Relaxed crystal structures

Gd2NH2F (P-3m1), relaxed in r2SCAN:
{"group": "P-3m1", "cell": {"a": 3.634, "c": 5.987}, "sites": [["Gd", "2d", "1/3", "2/3", 0.2374], ["N", "1a", 0, 0, 0], ["H", "2d", "1/3", "2/3", 0.6782], ["F", "1b", 0, 0, 0.5]]}

Gd2CHF (P3m1), relaxed in r2SCAN:
{"group": "P3m1", "cell": {"a": 3.72, "c": 6.295}, "sites": [["Gd", "1b", "1/3", "2/3", 0.22], ["Gd", "1c", "2/3", "1/3", 0.7821], ["C", "1a", 0, 0, -0.0008], ["F", "1b", "1/3", "2/3", 0.6044], ["H", "1c", "2/3", "1/3", 0.376]]}

Gd4N3H2F (R3m), relaxed in r2SCAN:
{"group": "R3m", "cell": {"a": 3.586, "c": 36.407}, "sites": [["Gd", "3a", 0, 0, 0], ["Gd", "3a", 0, 0, 0.4124], ["Gd", "3a", 0, 0, 0.824], ["Gd", "3a", 0, 0, 0.2348], ["N", "3a", 0, 0, 0.6995], ["N", "3a", 0, 0, 0.1114], ["N", "3a", 0, 0, 0.5226], ["H", "3a", 0, 0, 0.9127], ["H", "3a", 0, 0, 0.5969], ["F", "3a", 0, 0, 0.3038]]}

Gd2N2H (Cm), relaxed in r2SCAN:
{"group": "Cm", "cell": {"a": 6.16, "b": 3.606, "c": 12.301, "beta": 98.2}, "sites": [["Gd", "2a", 0, 0, 0], ["Gd", "2a", 0.3998, 0, 0.2343], ["Gd", "2a", 0.7993, 0, 0.4681], ["Gd", "2a", 0.1995, 0, 0.7007], ["N", "2a", 0.6998, 0, 0.1227], ["N", "2a", 0.1008, 0, 0.3562], ["N", "2a", 0.5008, 0, 0.5895], ["N", "2a", 0.2943, 0, 0.9037], ["H", "2a", 0.884, 0, 0.7543], ["H", "2a", 0.4385, 0, 0.8695]]}

Gd3CNH2 (R3m), relaxed in r2SCAN:
{"group": "R3m", "cell": {"a": 3.646, "c": 26.952}, "sites": [["Gd", "3a", 0, 0, 0], ["Gd", "3a", 0, 0, 0.77], ["Gd", "3a", 0, 0, 0.5409], ["C", "3a", 0, 0, 0.3835], ["N", "3a", 0, 0, 0.1644], ["H", "3a", 0, 0, 0.9112], ["H", "3a", 0, 0, 0.6262]]}

Gd2ONH (P3m1), relaxed in r2SCAN:
{"group": "P3m1", "cell": {"a": 3.657, "c": 5.972}, "sites": [["Gd", "1b", "1/3", "2/3", 0.228], ["Gd", "1c", "2/3", "1/3", 0.7571], ["N", "1a", 0, 0, 0.0188], ["O", "1b", "1/3", "2/3", 0.6133], ["H", "1c", "2/3", "1/3", 0.3619]]}
